Relaxed structures: Pmmn Ag3Sn(100) on R-3m Sr3P2O8(0001)

3 cells of Ag3Sn(100) on 4 of Sr3P2O8(0001), with [001] along [1-210]; the film is strained by +3.8% and +2.9% in the plane and −3.1% along its normal. The learned potential PET-MAD placed the film on the substrate, for up to three pairs of terminations. DFT then relaxed up to 6 Å on each side of the interface, with the rest of the substrate held and the rest of the film rigid, and the same atoms of each slab alone.

The interface (45 Ag, 96 O, 24 P, 15 Sn and 36 Sr atoms), relaxed in r2SCAN+rVV10:
216
Lattice="5.3633 0 0 0 18.5789 0 0 0 44.8" pbc="T T F"
Sr 0.001 -0.001 7.267
Sr 2.683 4.644 7.267
Sr 0.001 9.288 7.267
Sr 2.683 13.933 7.267
O 2.671 0.104 7.629
O 1.434 2.281 7.638
O 3.938 2.265 7.641
O 5.353 4.748 7.629
O 1.256 6.91 7.641
O 4.116 6.926 7.638
O 2.671 9.393 7.629
O 1.434 11.571 7.638
O 3.938 11.555 7.641
O 5.353 14.038 7.629
O 1.256 16.199 7.641
O 4.116 16.216 7.638
P 2.681 1.547 8.173
P 5.363 6.192 8.173
P 2.681 10.836 8.173
P 5.363 15.481 8.173
Sr 0.002 3.102 9.579
O 2.68 4.639 9.574
Sr 2.684 7.747 9.579
O 5.362 9.284 9.574
Sr 0.002 12.392 9.579
O 2.68 13.928 9.574
Sr 2.684 17.036 9.579
O 5.362 18.573 9.574
O 2.679 1.536 9.714
O 5.36 6.18 9.714
O 2.679 10.825 9.714
O 5.36 15.47 9.714
P 0 -0.001 11.107
P 2.681 4.644 11.107
P 0 9.289 11.107
P 2.681 13.933 11.107
O 0.002 1.458 11.614
O 1.417 3.918 11.618
O 3.942 3.913 11.618
O 2.683 6.102 11.614
O 1.26 8.558 11.618
O 4.099 8.563 11.618
O 0.002 10.747 11.614
O 1.417 13.208 11.618
O 3.942 13.203 11.618
O 2.683 15.392 11.614
O 1.26 17.847 11.618
O 4.099 17.852 11.618
Sr 2.682 1.548 12.141
Sr 0 6.193 12.141
Sr 2.682 10.838 12.141
Sr 0 15.482 12.141
Sr 0 3.097 13.693
Sr 2.682 7.741 13.693
Sr 0 12.386 13.693
Sr 2.682 17.031 13.693
O 1.258 0.726 14.233
O 4.105 0.726 14.233
O 2.682 3.192 14.233
O 1.424 5.371 14.233
O 3.939 5.371 14.233
O 0 7.837 14.233
O 1.258 10.016 14.233
O 4.105 10.016 14.233
O 2.682 12.482 14.233
O 1.424 14.66 14.233
O 3.939 14.66 14.233
O 0 17.126 14.233
P 0 0 14.759
P 2.682 4.645 14.759
P 0 9.289 14.759
P 2.682 13.934 14.759
O 0 3.097 16.127
O 2.682 7.741 16.127
O 0 12.386 16.127
O 2.682 17.031 16.127
Sr 2.682 1.548 16.207
Sr 0 6.193 16.207
Sr 2.682 10.838 16.207
Sr 0 15.482 16.207
O 0 0 16.288
O 2.682 4.645 16.288
O 0 9.289 16.288
O 2.682 13.934 16.288
P 0 3.097 17.656
P 2.682 7.741 17.656
P 0 12.386 17.656
P 2.682 17.031 17.656
O 1.258 2.37 18.182
O 4.105 2.37 18.182
O 0 4.549 18.182
O 1.424 7.015 18.182
O 3.939 7.015 18.182
O 2.682 9.194 18.182
O 1.258 11.66 18.182
O 4.105 11.66 18.182
O 0 13.838 18.182
O 1.424 16.304 18.182
O 3.939 16.304 18.182
O 2.682 18.483 18.182
Sr 0 0 18.721
Sr 2.682 4.645 18.721
Sr 0 9.289 18.721
Sr 2.682 13.934 18.721
Sr 2.682 1.548 20.274
Sr 0 6.193 20.274
Sr 2.682 10.838 20.274
Sr 0 15.482 20.274
O 0.013 1.645 20.773
O 4.106 3.827 20.781
O 2.661 6.274 20.792
O 1.403 8.46 20.765
O 5.357 10.928 20.752
O 1.261 13.115 20.837
O 4.098 13.117 20.763
O 2.687 15.577 20.76
O 1.431 17.764 20.755
O 3.956 17.762 20.834
O 1.265 3.842 20.857
O 3.933 8.452 20.885
P 5.358 3.092 21.314
P 2.644 7.726 21.324
P 5.348 12.379 21.292
P 2.678 17.027 21.292
O 2.582 1.503 22.699
O 2.539 10.771 22.691
O 5.247 15.415 22.703
Sr 0.115 0.018 22.811
O 5.29 3.046 22.844
Sr 2.785 4.661 22.849
O 5.057 6.018 22.848
Sr 0.087 9.392 22.827
O 5.272 12.319 22.82
Sr 2.77 14.007 22.817
O 2.599 16.989 22.82
O 2.518 7.685 22.851
P 2.727 1.538 24.232
P 2.676 10.869 24.224
P 5.361 15.49 24.241
P 0.006 6.195 24.341
O 4.009 0.829 24.688
O 2.744 2.995 24.741
O 1.318 5.516 24.74
O 0.007 7.673 24.745
O 3.943 10.138 24.699
O 2.709 12.329 24.689
O 1.271 14.769 24.723
O 0.036 16.951 24.714
O 1.509 0.82 24.866
O 1.45 10.172 24.875
O 4.133 14.792 24.872
Sr 0.039 12.444 25.145
Sr 0.098 2.958 25.166
O 4.207 5.491 25.17
Sr 2.648 7.9 25.172
Sr 2.68 17.01 25.155
Sn 4.106 5.477 27.483
Ag 1.424 0.82 28.058
Ag 1.332 10.195 28.055
Ag 4.193 14.761 28.104
Sn 4.178 17.971 28.115
Ag 4.188 2.502 28.213
Ag 1.403 4.025 28.153
Ag 1.351 6.899 28.165
Ag 4.241 8.484 28.176
Sn 4.005 11.593 28.155
Ag 1.394 13.207 28.214
Ag 1.342 16.366 28.23
Sn 2.269 8.565 30.349
Ag 5.029 0.854 30.447
Sn 2.277 2.417 30.389
Sn 2.296 14.789 30.421
Ag 5.002 4.021 30.473
Ag 2.301 5.485 30.48
Ag 4.98 6.971 30.469
Ag 5.009 10.126 30.45
Ag 2.265 11.648 30.474
Ag 4.959 13.187 30.453
Ag 4.945 16.374 30.464
Ag 2.306 17.922 30.453
Ag 1.386 0.852 32.752
Ag 4.147 2.396 32.752
Ag 1.393 3.94 32.753
Sn 4.099 5.493 32.752
Ag 1.386 7.045 32.752
Ag 4.147 8.589 32.752
Ag 1.393 10.133 32.753
Sn 4.099 11.686 32.752
Ag 1.386 13.238 32.752
Ag 4.147 14.782 32.752
Ag 1.393 16.326 32.753
Sn 4.099 17.879 32.752
Ag 4.979 0.789 35.065
Sn 2.28 2.398 35.077
Ag 4.978 4.006 35.066
Ag 2.331 5.497 35.053
Ag 4.979 6.982 35.065
Sn 2.28 8.591 35.077
Ag 4.978 10.199 35.066
Ag 2.331 11.69 35.053
Ag 4.979 13.175 35.065
Sn 2.28 14.784 35.077
Ag 4.978 16.392 35.066
Ag 2.331 17.883 35.053
Ag 1.394 0.795 37.319
Ag 4.179 2.397 37.309
Ag 1.401 4.001 37.317
Ag 1.394 6.988 37.319
Ag 4.179 8.589 37.309
Ag 1.401 10.194 37.317
Ag 1.394 13.181 37.319
Ag 4.179 14.782 37.309
Ag 1.401 16.387 37.317
Sn 4.133 5.497 37.569
Sn 4.133 11.69 37.569
Sn 4.133 17.883 37.569

The strained slab of Pmmn Ag3Sn(100) alone (45 Ag and 15 Sn atoms), relaxed in r2SCAN+rVV10:
60
Lattice="5.3633 0 0 0 18.5789 0 0 0 23.04" pbc="T T F"
Sn 4.106 5.489 6.787
Sn 4.101 11.685 6.787
Sn 4.101 17.876 6.788
Ag 1.377 0.78 6.941
Ag 1.384 4.003 6.942
Ag 1.38 6.971 6.943
Ag 1.374 10.207 6.942
Ag 1.377 13.175 6.941
Ag 1.374 16.39 6.942
Ag 4.202 2.396 6.973
Ag 4.205 8.583 6.973
Ag 4.197 14.779 6.972
Ag 4.977 0.788 9.226
Sn 2.256 2.391 9.174
Ag 4.982 3.998 9.228
Ag 2.318 5.49 9.237
Ag 4.978 6.981 9.228
Sn 2.254 8.588 9.171
Ag 4.975 10.19 9.228
Ag 2.314 11.686 9.236
Ag 4.977 13.174 9.227
Sn 2.255 14.78 9.175
Ag 4.976 16.383 9.228
Ag 2.313 17.875 9.236
Ag 1.38 0.849 11.524
Ag 4.141 2.393 11.524
Ag 1.386 3.937 11.525
Sn 4.092 5.49 11.524
Ag 1.38 7.042 11.524
Ag 4.141 8.586 11.524
Ag 1.386 10.13 11.525
Sn 4.092 11.683 11.524
Ag 1.38 13.235 11.524
Ag 4.141 14.779 11.524
Ag 1.386 16.323 11.525
Sn 4.092 17.876 11.524
Ag 4.973 0.785 13.837
Sn 2.273 2.395 13.849
Ag 4.971 4.002 13.839
Ag 2.325 5.494 13.825
Ag 4.973 6.978 13.837
Sn 2.273 8.588 13.849
Ag 4.971 10.195 13.839
Ag 2.325 11.687 13.825
Ag 4.973 13.171 13.837
Sn 2.273 14.781 13.849
Ag 4.971 16.388 13.839
Ag 2.325 17.88 13.825
Ag 1.388 0.792 16.091
Ag 4.173 2.393 16.081
Ag 1.394 3.998 16.089
Ag 1.388 6.985 16.091
Ag 4.173 8.586 16.081
Ag 1.394 10.191 16.089
Ag 1.388 13.178 16.091
Ag 4.173 14.779 16.081
Ag 1.394 16.384 16.089
Sn 4.127 5.494 16.342
Sn 4.127 11.687 16.342
Sn 4.127 17.88 16.342
